Relaxed point defects in InAsTeCd (Pmn21)

Each is one defect in a periodic cell, named by the atoms that it adds and removes. Nearby atoms may have rearranged, and its site needn't be the most stable one. Unless it was free, the lattice is the bulk crystal's, which may come from another functional.

In in place of one Te atom (As16Cd16In17Te15, charge -3), relaxed in r2SCAN+rVV10:
64
Lattice="-8.8288 0 6.2503 8.8288 0 6.2503 0 18.0534 0" pbc="T T T"
Cd 0.007 7.758 0.013
In -0.001 17.065 0.098
In 0.005 3.451 0.2
Cd -0.002 12.75 0.241
Te 0 10.254 1.451
As 0.001 1.13 1.654
In -0.009 5.726 1.681
As 0.001 14.922 1.653
In -2.199 15.002 3.125
In 2.2 15.001 3.124
In -2.148 1.085 3.223
In 2.147 1.081 3.224
Cd -2.14 10.149 3.239
Cd 2.138 10.152 3.241
Cd -2.033 5.209 3.297
Cd 2.026 5.206 3.283
Te -2.287 7.79 4.694
Te 2.293 7.787 4.684
Te -2.209 12.606 4.676
Te 2.214 12.607 4.68
As -6.684 3.132 4.797
As 6.684 3.127 4.809
As -6.632 17.006 4.802
As -2.207 16.998 4.834
As 2.21 16.995 4.835
As 6.631 17.005 4.8
As -2.253 3.132 4.87
As 2.247 3.136 4.864
In -4.489 3.049 6.242
In 4.479 3.046 6.243
In -0.001 3.042 6.25
Cd 0.006 7.784 6.258
In -4.434 17.006 6.324
In 0.002 16.984 6.336
In 4.437 17.003 6.325
Cd -4.511 7.802 6.361
Cd 4.513 7.799 6.356
Cd 0 12.737 6.432
Cd 4.455 12.748 6.404
Cd -4.451 12.751 6.402
Te 0 10.234 7.71
Te -4.508 10.276 7.736
Te 4.508 10.273 7.735
Te -4.456 5.409 7.834
Te -0.004 5.424 7.817
Te 4.46 5.407 7.833
As -4.423 14.881 7.904
As 0 14.875 7.913
As 4.424 14.879 7.905
As -4.472 1.03 7.959
As -0.001 1.015 7.961
As 4.469 1.026 7.961
In -2.244 1.092 9.436
In 2.242 1.089 9.435
Cd -2.258 10.206 9.36
Cd 2.255 10.21 9.359
In -2.211 14.993 9.365
In 2.212 14.994 9.366
Cd -2.25 5.242 9.545
Cd 2.246 5.249 9.535
Te -2.215 7.828 10.768
Te 2.226 7.831 10.766
Te -2.171 12.598 10.895
Te 2.174 12.6 10.897

In in place of one Te atom (As16Cd16In17Te15, charge +2, atomic moments summing to 0.5 μB), relaxed in r2SCAN+rVV10:
64
Lattice="-8.8288 0 6.2503 8.8288 0 6.2503 0 18.0534 0" pbc="T T T"
Cd -0.047 7.622 0.047
In 0 17.02 0.057
Cd -0.067 12.887 0.15
In -0.901 10.22 0.925
Te 0.004 5.343 1.577
As 0.001 1.032 1.708
As -0.002 14.941 1.676
In -2.23 15.077 3.073
In 2.225 15.056 3.088
In -2.206 1.073 3.2
In 2.21 1.072 3.196
Cd -2.244 5.213 3.248
Cd 2.243 5.241 3.274
Cd 2.629 10.222 3.477
Cd -2.668 10.223 3.672
Te -2.171 7.728 4.608
Te 2.132 7.774 4.581
Te -2.177 12.7 4.688
Te 2.142 12.652 4.656
As -6.621 3.161 4.792
As -2.212 3.155 4.807
As 2.207 3.156 4.801
As 6.619 3.156 4.812
As -6.623 17.031 4.819
As -2.211 17.024 4.826
As 2.204 17.022 4.819
As 6.612 17.026 4.829
In -4.423 3.039 6.241
In 0 3.047 6.241
In 4.407 3.038 6.245
Cd 4.383 7.728 6.247
Cd -4.412 7.748 6.306
In -4.42 17.02 6.319
In 0.001 17.006 6.317
In 4.401 17.004 6.326
Cd -0.009 7.83 6.376
Cd -4.439 12.827 6.403
Cd 4.394 12.834 6.376
Cd -0.003 12.755 6.499
Te -4.46 10.247 7.616
Te 4.579 10.233 7.629
Te 0.071 10.246 7.74
Te -4.383 5.415 7.814
Te 0.016 5.433 7.803
Te 4.373 5.427 7.809
As -0.005 1.048 7.945
As -4.405 14.918 7.908
As 0.007 14.912 7.918
As 4.382 14.9 7.922
As 4.418 1.043 7.95
As -4.416 1.051 7.95
Cd -2.226 10.228 9.315
In -2.197 15.066 9.344
In -2.211 1.078 9.447
In 2.207 1.078 9.434
Cd 2.292 10.215 9.416
In 2.187 15.014 9.396
Cd -2.172 5.247 9.548
Cd 2.182 5.306 9.59
Te -2.238 7.83 10.79
Te -2.249 12.609 10.849
Te 2.187 7.843 10.895
Te 2.171 12.579 10.941
In 0.007 2.995 12.478

In in place of one Te atom (As16Cd16In17Te15, charge -2, atomic moments summing to 0.5 μB), relaxed in r2SCAN+rVV10:
64
Lattice="-8.8288 0 6.2503 8.8288 0 6.2503 0 18.0534 0" pbc="T T T"
In -0.004 3.31 0.075
In 0 17.043 0.097
Cd -0.003 12.754 0.223
In 0.01 5.71 1.377
Te -0.001 10.267 1.47
As -0.001 1.116 1.655
As 0 14.913 1.658
In -2.204 14.999 3.12
In 2.206 14.998 3.12
In -2.166 1.099 3.217
In 2.167 1.1 3.214
Cd -2.175 10.14 3.218
Cd 2.179 10.14 3.207
Cd -1.633 5.265 3.525
Cd 1.627 5.266 3.538
As -6.653 3.159 4.737
As 6.65 3.158 4.738
Te -2.258 7.799 4.746
Te 2.265 7.806 4.746
Te -2.214 12.597 4.66
Te 2.219 12.594 4.657
As -6.627 17.002 4.811
As -2.209 17.009 4.82
As 2.211 17.01 4.819
As 6.626 17 4.811
As -2.221 3.13 4.908
As 2.222 3.126 4.91
In 0 2.97 6.329
In -4.502 3.097 6.253
In 4.501 3.094 6.257
In -4.428 16.993 6.322
In 0.002 16.975 6.321
In 4.427 16.992 6.323
Cd -4.538 7.709 6.366
Cd 4.538 7.716 6.373
Cd 0.003 7.837 6.372
Cd 0.003 12.73 6.4
Cd 4.433 12.75 6.41
Cd -4.433 12.75 6.409
Te -4.495 10.233 7.681
Te 4.5 10.237 7.691
Te 0 5.403 7.829
Te 0 10.277 7.772
As -4.462 1.041 7.935
As 4.465 1.038 7.938
Te -4.747 5.387 7.932
Te 4.745 5.388 7.934
As -4.413 14.882 7.909
As 0.001 14.864 7.893
As 4.414 14.881 7.91
As 0 0.96 8.009
In -2.258 1.066 9.444
In 2.259 1.068 9.444
Cd -2.359 5.265 9.436
Cd 2.353 5.266 9.437
Cd 2.289 10.25 9.372
Cd -2.292 10.25 9.37
In -2.199 14.998 9.358
In 2.2 14.999 9.36
Te -2.249 7.827 10.715
Te 2.245 7.826 10.716
Te -2.187 12.621 10.909
Te 2.187 12.621 10.911
Cd -0.006 7.903 12.404

In in place of one As atom (As15Cd16In17Te16, charge -2), relaxed in r2SCAN+rVV10:
64
Lattice="-8.8288 0 6.2503 8.8288 0 6.2503 0 18.0534 0" pbc="T T T"
In 0.002 17.012 0.043
Cd -0.002 7.847 0.105
Cd -0.002 12.722 0.217
Te 0.002 5.482 1.54
Te 0 10.238 1.525
As 0 14.86 1.648
In 0.002 1.059 1.75
Cd -2.208 10.21 3.23
Cd 2.206 10.209 3.227
In -2.164 15.026 3.15
In 2.164 15.023 3.151
In -2.224 1.067 3.281
In 2.227 1.067 3.279
Cd -2.148 5.252 3.345
Cd 2.151 5.252 3.345
Te -2.209 7.795 4.637
Te 2.212 7.795 4.636
As -6.603 3.215 4.722
As 6.608 3.214 4.725
Te -2.212 12.608 4.7
Te 2.216 12.606 4.702
As -6.613 16.969 4.765
As 6.618 16.97 4.768
As -2.262 3.176 4.891
As 2.264 3.173 4.889
As -2.258 16.986 4.902
As 2.26 16.988 4.899
In 0.001 3.043 6.251
In -4.48 3.052 6.284
In 4.483 3.051 6.285
Cd -4.445 7.846 6.299
Cd 0.001 7.823 6.331
Cd 4.445 7.848 6.3
In 0.002 16.985 6.328
Cd -4.456 12.748 6.408
Cd 4.458 12.746 6.409
Cd 0 12.757 6.436
In -4.473 16.976 6.359
In 4.474 16.976 6.36
Te -4.433 10.248 7.744
Te 0.001 10.243 7.734
Te 4.433 10.248 7.748
Te 0.002 5.447 7.818
Te -4.502 5.478 7.802
Te 4.507 5.478 7.801
As -4.482 14.851 7.92
As -0.001 14.879 7.921
As 4.482 14.851 7.92
As -4.414 1.034 7.976
As 0.001 1.035 7.955
As 4.417 1.035 7.978
In -2.251 14.997 9.318
In 2.25 14.996 9.317
In -2.212 1.07 9.435
In 2.215 1.07 9.436
Cd -2.212 10.217 9.43
Cd 2.209 10.217 9.433
Cd -2.273 5.318 9.49
Cd 2.276 5.32 9.488
Te -2.182 7.817 10.849
Te 2.182 7.816 10.85
Te -2.177 12.609 10.902
Te 2.178 12.609 10.904
In 0.002 3.05 12.439

In in place of one As atom (As15Cd16In17Te16, charge -1, atomic moments summing to 0.5 μB), relaxed in r2SCAN+rVV10:
64
Lattice="-8.8288 0 6.2503 8.8288 0 6.2503 0 18.0534 0" pbc="T T T"
Cd -0.001 7.804 0.132
Cd 0 12.8 0.227
Te 0.002 5.353 1.513
Te 0.001 10.263 1.492
As 0.001 14.98 1.665
In -0.002 1.031 1.769
Cd -2.195 10.206 3.208
Cd 2.196 10.206 3.204
In -2.185 15.03 3.165
In 2.187 15.029 3.167
In -2.251 1.056 3.296
In 2.249 1.054 3.291
Cd -2.151 5.257 3.336
Cd 2.152 5.258 3.339
Te -2.199 7.793 4.622
Te 2.203 7.794 4.622
As -6.565 3.208 4.713
As 6.566 3.209 4.714
Te -2.201 12.608 4.686
Te 2.204 12.607 4.687
As -6.567 16.988 4.754
As 6.573 16.99 4.758
As -2.25 3.174 4.88
As 2.25 3.171 4.876
As -2.254 16.989 4.913
As 2.256 16.991 4.911
In 0.001 3.047 6.257
In -4.453 3.061 6.297
In 4.453 3.062 6.296
Cd -4.42 7.849 6.303
Cd 0.001 7.83 6.329
Cd 4.422 7.851 6.303
In 0.002 16.982 6.344
Cd -4.429 12.741 6.415
Cd 0 12.747 6.437
Cd 4.431 12.74 6.415
In -4.448 16.973 6.389
In 4.451 16.975 6.389
Te 0.002 10.244 7.744
Te 0.002 5.446 7.817
Te -4.488 5.476 7.811
Te 4.49 5.477 7.81
Te -4.415 10.249 7.756
Te 4.418 10.249 7.758
As -4.469 14.847 7.931
As 4.471 14.847 7.93
As 0 14.873 7.927
As -4.415 1.039 7.976
As 0 1.037 7.96
As 4.415 1.041 7.977
In -2.237 14.977 9.334
In 2.239 14.975 9.331
In -2.216 1.08 9.419
In 2.216 1.079 9.419
Cd -2.201 10.216 9.448
Cd 2.203 10.216 9.45
Cd -2.255 5.345 9.502
Cd 2.256 5.345 9.503
Te -2.183 7.818 10.879
Te 2.185 7.818 10.882
Te -2.183 12.615 10.931
Te 2.186 12.615 10.932
In 0.001 2.978 12.3
In 0.005 16.996 12.391

In in place of one Cd atom (As16Cd15In17Te16, charge +1), relaxed in r2SCAN+rVV10:
64
Lattice="-8.8288 0 6.2503 8.8288 0 6.2503 0 18.0534 0" pbc="T T T"
In 0 3.06 -0.001
Cd 0.003 7.818 0.048
In 0.002 17.013 0.048
In 0.002 12.75 0.175
Te 0.007 10.272 1.502
Te 0.003 5.444 1.564
As 0 1.038 1.699
As 0.001 14.895 1.669
In -2.244 14.985 3.133
In 2.244 14.986 3.135
In -2.212 1.077 3.199
In 2.213 1.078 3.199
Cd -2.234 10.212 3.208
Cd 2.247 10.211 3.209
Cd -2.21 5.298 3.302
Cd 2.214 5.296 3.302
Te -2.193 7.806 4.61
Te 2.197 7.804 4.612
Te -6.618 12.615 4.699
Te -2.21 12.609 4.683
Te 2.209 12.609 4.682
Te 6.627 12.613 4.695
As -6.622 3.171 4.802
As -2.206 3.168 4.794
As 2.206 3.168 4.795
As 6.622 3.171 4.802
As -6.61 17.023 4.823
As -2.199 17.01 4.809
As 2.198 17.011 4.81
As 6.611 17.024 4.826
In -4.411 3.063 6.246
In -0.001 3.062 6.247
In 4.412 3.063 6.246
Cd -4.387 7.827 6.323
Cd 0.001 7.833 6.323
Cd 4.387 7.829 6.327
In -4.399 16.994 6.329
In 0 16.994 6.329
In 4.399 16.994 6.331
Cd -0.002 12.743 6.435
Cd -4.388 12.736 6.471
Cd 4.392 12.738 6.459
Te 0.006 10.25 7.747
Te -4.406 5.44 7.81
Te 0.002 5.444 7.809
Te 4.411 5.44 7.811
Te -4.389 10.24 7.76
Te 4.404 10.245 7.757
As -4.411 1.046 7.943
As -0.001 1.046 7.946
As 4.411 1.047 7.944
As -4.397 14.887 7.919
As 0 14.883 7.91
As 4.398 14.884 7.916
In -2.191 15.036 9.368
In 2.192 15.033 9.366
In -2.207 1.086 9.452
In 2.206 1.087 9.451
Cd -2.178 10.168 9.456
Cd 2.194 10.175 9.454
Cd -2.202 5.296 9.554
Cd 2.204 5.296 9.554
Te -2.221 7.791 10.897
Te 2.225 7.795 10.891

In in place of one Cd atom (As16Cd15In17Te16, charge -1), loosely relaxed in r2SCAN+rVV10:
64
Lattice="-8.8288 0 6.2503 8.8288 0 6.2503 0 18.0534 0" pbc="T T T"
In 0 17.044 0.065
In -0.016 8.399 0.816
Te 0.005 5.355 1.392
As 0.003 14.933 1.577
As 0 1.038 1.712
Te 0.005 11.235 2.189
In -2.142 14.955 3.136
In 2.145 14.958 3.138
In -2.211 1.039 3.204
In 2.214 1.038 3.203
Cd -2.134 5.209 3.171
Cd 2.139 5.216 3.178
Cd -2.319 10.208 3.277
Cd 2.324 10.189 3.264
Te -2.191 7.723 4.54
Te 2.2 7.722 4.557
As -6.617 3.152 4.752
As -2.213 3.154 4.772
As 2.217 3.154 4.77
As 6.619 3.152 4.757
Te 2.349 12.648 4.8
Te -2.342 12.658 4.813
As -6.626 16.993 4.788
As -2.189 16.984 4.824
As 2.193 16.986 4.826
As 6.629 16.989 4.784
In -4.423 3.07 6.23
In 0.002 3.053 6.214
In 4.423 3.07 6.233
Cd -4.467 7.774 6.158
Cd 4.48 7.774 6.167
Cd -0.004 7.841 6.273
In -4.421 16.961 6.302
In 4.428 16.961 6.301
Cd 0.007 12.723 6.365
In 0.001 16.98 6.357
Cd -4.532 12.759 6.545
Cd 4.521 12.76 6.545
Te -4.414 10.165 7.687
Te 0.002 10.229 7.719
Te 4.428 10.166 7.691
Te -4.387 5.442 7.791
Te 0.002 5.434 7.771
Te 4.386 5.441 7.798
As -4.427 1.03 7.909
As 4.431 1.029 7.909
As 0.001 1.053 7.939
As 0.003 14.845 7.903
As -4.462 14.918 7.962
As 4.464 14.918 7.961
In -2.229 1.056 9.424
In 2.233 1.055 9.422
Cd -2.225 10.04 9.413
Cd 2.229 10.029 9.406
In -2.21 14.951 9.354
In 2.215 14.957 9.356
Cd -2.184 5.341 9.574
Cd 2.178 5.349 9.582
Te -2.25 12.526 10.85
Te 2.258 12.523 10.837
Te -1.988 7.767 10.983
Te 1.987 7.775 10.999
Cd 0.009 12.861 12.44
In 0.003 2.986 12.46

Te in place of one As atom (As31Cd32In32Te33, charge +1), relaxed in r2SCAN+rVV10:
128
Lattice="-8.8288 0 12.5007 8.8288 0 12.5007 0 18.0534 0" pbc="T T T"
Cd 0.001 12.537 0.035
Cd 0 7.814 0.057
Te 0 10.196 1.538
Te 0 5.44 1.565
As -0.001 1.07 1.708
Te -0.001 14.857 1.679
In -2.225 1.083 3.2
In 2.224 1.083 3.2
Cd -2.237 10.187 3.204
Cd 2.237 10.186 3.204
Cd -2.215 5.301 3.307
Cd 2.214 5.301 3.307
Te -2.207 7.791 4.634
Te 2.207 7.791 4.634
Te -2.216 12.581 4.711
Te 2.214 12.58 4.712
As -2.206 3.168 4.798
As 2.204 3.168 4.798
As -2.217 17.047 4.852
As 2.214 17.047 4.852
In -0.001 3.06 6.253
Cd -4.422 7.832 6.322
Cd 0 7.833 6.333
Cd 4.422 7.833 6.323
In -4.436 17 6.358
In -0.001 16.976 6.36
In 4.434 17 6.358
Cd -4.441 12.736 6.462
Cd -0.001 12.75 6.461
Cd 4.441 12.736 6.461
Te 0 10.245 7.747
Te -4.413 5.436 7.803
Te -0.001 5.434 7.811
Te 4.411 5.437 7.804
Te -4.408 10.235 7.75
Te 4.408 10.236 7.75
As -4.415 14.886 7.924
As -0.001 14.883 7.939
As 4.413 14.886 7.924
As -0.002 1.045 7.952
As -4.411 1.061 7.952
As 4.408 1.062 7.952
In -6.617 1.094 9.444
In 6.615 1.094 9.444
Cd -6.618 10.185 9.435
Cd 6.619 10.186 9.436
In -2.213 14.997 9.384
In 2.212 14.998 9.383
In -2.206 1.076 9.466
In 2.204 1.076 9.465
Cd -6.621 5.302 9.55
Cd 6.62 5.303 9.55
Cd -2.204 10.202 9.453
Cd 2.204 10.203 9.453
Cd -2.21 5.304 9.561
Cd 2.209 5.304 9.561
Te -6.617 7.795 10.873
Te -2.206 7.799 10.875
Te 2.206 7.799 10.875
Te 6.617 7.795 10.873
Te -6.575 12.606 10.901
Te -2.2 12.61 10.923
Te 2.2 12.61 10.923
Te 6.576 12.606 10.901
As -6.621 3.174 11.049
As 6.619 3.174 11.049
As 6.59 17.02 11.05
As -2.205 3.171 11.051
As 2.203 3.171 11.051
As -6.594 17.019 11.05
As -2.207 17.013 11.075
As 2.203 17.013 11.075
In -4.412 3.066 12.496
In -0.001 3.062 12.505
In 4.411 3.066 12.496
Cd -4.411 7.834 12.574
Cd 0 7.844 12.577
Cd 4.411 7.834 12.574
In -4.402 17.008 12.592
In -0.001 16.991 12.589
In 4.399 17.008 12.592
Cd -4.39 12.725 12.687
Cd 0 12.74 12.686
Cd 4.39 12.725 12.687
Te -4.403 10.241 13.999
Te 0.001 10.25 14.002
Te 4.403 10.241 13.999
Te -4.413 5.439 14.057
Te -0.001 5.443 14.054
Te 4.411 5.438 14.057
As -4.357 14.88 14.149
As 4.355 14.88 14.149
As -0.002 1.045 14.201
As -4.405 1.055 14.202
As 4.402 1.055 14.202
As -0.001 14.882 14.161
In -2.172 14.998 15.642
In 2.171 14.997 15.642
In -2.199 1.075 15.717
In 2.197 1.075 15.717
Cd -2.199 10.207 15.708
Cd 2.2 10.207 15.708
Cd -2.204 5.306 15.806
Cd 2.202 5.306 15.805
In -6.399 14.987 15.769
In 6.398 14.987 15.768
Te -2.204 7.8 17.124
Te 2.204 7.799 17.124
Te -2.207 12.611 17.183
Te 2.206 12.611 17.183
As -2.206 3.174 17.297
As 2.204 3.174 17.297
As -2.206 17.015 17.329
As 2.203 17.015 17.329
In -4.413 3.066 18.743
In -0.001 3.064 18.748
In 4.411 3.066 18.743
Cd 0 7.839 18.825
In -0.001 16.993 18.839
Cd 0 12.741 18.938
Te 0 10.248 20.249
Te 0 5.44 20.305
As -0.002 1.05 20.449
As -0.001 14.883 20.413
In -2.201 15 21.859
In 2.199 15 21.859
In -0.001 3.085 24.994
In -0.002 17.158 24.954

One interstitial Cd atom (As32Cd33In32Te32, charge +2), relaxed in r2SCAN+rVV10:
129
Lattice="-8.8288 0 12.5007 8.8288 0 12.5007 0 18.0534 0" pbc="T T T"
In 0.012 3.046 0.023
Cd 0.018 7.812 0.086
In 0.021 17.009 0.107
Cd 0.185 12.719 0.356
Te -0.012 10.205 1.541
Te -0.006 5.425 1.575
As 0.001 1.044 1.734
As -0.018 14.913 1.696
In -2.205 1.073 3.239
In 2.212 1.075 3.226
Cd 2.231 10.182 3.204
In -2.214 14.996 3.168
Cd -2.203 5.286 3.335
Cd 2.204 5.275 3.313
Cd -2.214 10.215 3.256
Te -2.218 7.789 4.632
Te 2.181 7.784 4.635
Te -2.205 12.616 4.718
Te 2.153 12.608 4.66
As -2.204 3.162 4.828
As 2.21 3.158 4.825
As -2.213 17.013 4.849
As 2.188 16.997 4.832
In -4.412 3.05 6.272
In 0.002 3.045 6.27
In 4.417 3.015 6.262
Cd -4.411 7.829 6.349
Cd -0.027 7.795 6.338
In 4.417 17.04 6.261
In -4.413 16.989 6.366
In -0.014 16.996 6.354
Cd -4.41 12.737 6.481
Cd -0.009 12.745 6.479
Te 4.417 10.182 7.622
Te -0.028 10.228 7.733
Te -4.41 5.431 7.82
Te -0.007 5.42 7.83
Te -4.411 10.236 7.772
Te 4.417 5.347 7.89
As -4.413 14.882 7.944
As -0.026 14.891 7.935
As -4.413 1.041 7.973
As -0.004 1.038 7.974
As 4.416 1 7.978
As 4.417 14.921 7.996
Cd 4.421 12.499 9.263
Cd 2.154 10.065 9.404
In -6.601 15.013 9.407
In -2.223 15.014 9.405
In 2.117 15.083 9.426
In -6.614 1.071 9.48
In -2.211 1.071 9.48
In 2.198 1.077 9.473
In 6.635 1.077 9.473
Cd -6.612 10.18 9.475
Cd -2.211 10.18 9.475
Cd -6.604 5.285 9.578
Cd -2.218 5.285 9.578
Cd 2.169 5.276 9.598
Cd 6.666 5.277 9.597
Te -6.616 7.783 10.891
Te -2.21 7.783 10.892
Te 2.227 7.762 10.924
Te 6.606 7.762 10.926
Te -6.621 12.601 10.927
Te -2.196 12.602 10.924
Te 2.136 12.572 10.965
Te 6.704 12.57 10.966
As 2.207 3.15 11.08
As 6.628 3.15 11.08
As -6.618 3.159 11.071
As -2.207 3.159 11.071
As -6.615 17.016 11.1
As -2.211 17.016 11.1
As 2.208 17.049 11.132
As 6.624 17.049 11.132
In -4.412 3.043 12.517
In -0.006 3.046 12.523
In 4.418 3.044 12.519
Cd -4.413 7.814 12.597
Cd -0.013 7.812 12.585
Cd 4.416 7.816 12.649
In -4.412 16.987 12.608
In -0.016 17.009 12.607
In 4.417 16.994 12.636
Cd -4.407 12.741 12.681
Cd 4.422 12.731 12.774
Cd -0.174 12.719 12.854
Te -4.412 10.244 13.994
Te 0.017 10.205 14.04
Te 4.417 10.236 14.033
Te -4.413 5.422 14.079
Te 0.012 5.425 14.075
Te 4.419 5.41 14.087
As -4.413 1.036 14.225
As 0.001 1.044 14.234
As 4.416 1.048 14.234
As -4.411 14.87 14.174
As 0.024 14.912 14.195
As 4.418 14.889 14.199
In -6.619 15.005 15.614
In -2.203 15.006 15.613
In -2.208 1.075 15.726
In 2.208 1.073 15.739
Cd -2.226 10.182 15.704
In 2.221 14.995 15.668
Cd -2.198 5.274 15.812
Cd 2.21 5.285 15.833
Cd 2.219 10.22 15.755
Te -2.172 7.783 17.133
Te 2.229 7.79 17.127
Te -2.146 12.609 17.16
Te 2.211 12.616 17.222
As -2.206 3.158 17.326
As 2.208 3.162 17.328
As -2.184 16.997 17.331
As 2.216 17.012 17.348
Cd -4.408 7.567 18.731
Cd -4.411 12.87 18.728
In 0.004 3.045 18.771
Cd 0.04 7.794 18.832
In 0.018 16.996 18.855
Cd 0.015 12.745 18.982
Te 0.035 10.225 20.232
Te 0.012 5.421 20.33
As 0.03 14.891 20.436
As 0.006 1.038 20.474
Cd -2.147 10.062 21.904
In -2.111 15.083 21.928

As in place of one Te atom (As33Cd32In32Te31, charge -1), relaxed in r2SCAN+rVV10:
128
Lattice="-8.8288 0 12.5007 8.8288 0 12.5007 0 18.0534 0" pbc="T T T"
In -0.003 3.26 0.133
In -0.001 17.01 0.094
Cd -0.001 7.605 0.219
Cd -0.001 12.714 0.209
Te -0.001 10.187 1.453
As -0.003 5.411 1.582
As -0.002 1.077 1.673
As -0.002 14.883 1.662
In -2.202 14.995 3.128
In 2.2 14.993 3.127
In -2.183 1.086 3.215
In 2.18 1.085 3.215
Cd -2.033 5.281 3.168
Cd 2.029 5.277 3.164
Cd -2.178 10.183 3.195
Cd 2.177 10.181 3.195
Te -2.214 7.764 4.603
Te 2.211 7.761 4.6
Te -2.211 12.599 4.672
Te 2.209 12.598 4.672
As -2.218 3.206 4.777
As 2.213 3.205 4.776
As -2.212 17.012 4.824
As 2.209 17.01 4.823
In -0.002 3.049 6.215
In -4.403 3.064 6.24
In 4.399 3.063 6.239
Cd -4.394 7.834 6.309
Cd 0 7.832 6.297
Cd 4.39 7.833 6.306
In -4.414 16.99 6.345
In -0.001 16.99 6.329
In 4.412 16.99 6.345
Cd -4.41 12.739 6.441
Cd -0.001 12.742 6.426
Cd 4.408 12.738 6.441
Te 0 10.238 7.742
Te -4.42 5.443 7.804
Te -0.001 5.43 7.799
Te 4.418 5.442 7.802
Te -4.423 10.236 7.755
Te 4.422 10.234 7.753
As -0.002 1.049 7.944
As -4.419 14.88 7.925
As -0.001 14.882 7.913
As 4.417 14.879 7.924
As -4.424 1.054 7.956
As 4.42 1.054 7.954
Cd -2.207 10.202 9.447
Cd 2.207 10.202 9.447
In -6.623 14.997 9.389
In -2.207 14.998 9.37
In 2.205 14.998 9.37
In 6.62 14.997 9.389
In -6.631 1.095 9.482
In -2.209 1.073 9.456
In 2.207 1.073 9.457
In 6.627 1.094 9.481
Cd -6.628 10.182 9.47
Cd 6.625 10.182 9.47
Cd -6.615 5.305 9.578
Cd -2.213 5.3 9.555
Cd 2.211 5.3 9.555
Cd 6.611 5.306 9.577
Te -6.663 7.799 10.903
Te -2.214 7.799 10.881
Te 2.213 7.799 10.881
Te 6.661 7.799 10.903
Te -6.627 12.605 10.931
Te -2.209 12.61 10.927
Te 2.207 12.61 10.927
Te 6.625 12.605 10.931
As -6.655 3.176 11.075
As -2.214 3.168 11.052
As 2.21 3.168 11.052
As 6.65 3.176 11.074
As -6.621 17.014 11.078
As -2.21 17.009 11.074
As 2.207 17.008 11.074
As 6.618 17.014 11.078
In -4.434 3.075 12.495
In -0.002 3.058 12.497
In 4.431 3.076 12.496
Cd -4.434 7.82 12.576
Cd 0 7.838 12.575
Cd 4.433 7.82 12.576
In -4.418 16.991 12.592
In -0.001 16.987 12.586
In 4.416 16.992 12.592
Cd -4.42 12.743 12.686
Cd -0.001 12.749 12.685
Cd 4.418 12.744 12.686
Te -4.421 10.24 14.002
Te 0 10.249 14.006
Te 4.421 10.241 14.002
Te -4.423 5.431 14.08
Te -0.002 5.438 14.059
Te 4.42 5.432 14.081
As -0.002 1.045 14.204
As -4.431 1.054 14.203
As 4.427 1.055 14.203
As -4.417 14.881 14.174
As -0.001 14.884 14.176
As 4.414 14.882 14.174
In -2.21 14.998 15.631
In 2.209 14.999 15.631
In -2.218 1.071 15.709
In 2.215 1.071 15.709
Cd -2.214 10.208 15.704
Cd 2.213 10.209 15.704
Cd -2.22 5.301 15.804
Cd 2.217 5.301 15.805
Te -2.207 7.802 17.128
Te 2.205 7.802 17.128
Te -2.205 12.611 17.187
Te 2.204 12.612 17.187
As -2.209 3.168 17.299
As 2.205 3.168 17.299
As -2.208 17.011 17.332
As 2.204 17.011 17.332
In -0.002 3.063 18.752
Cd -0.001 7.837 18.827
In -0.001 16.989 18.85
Cd -0.001 12.745 18.95
Te -0.001 5.441 20.316
Te -0.001 10.243 20.254
As -0.002 14.883 20.434
As -0.002 1.051 20.455
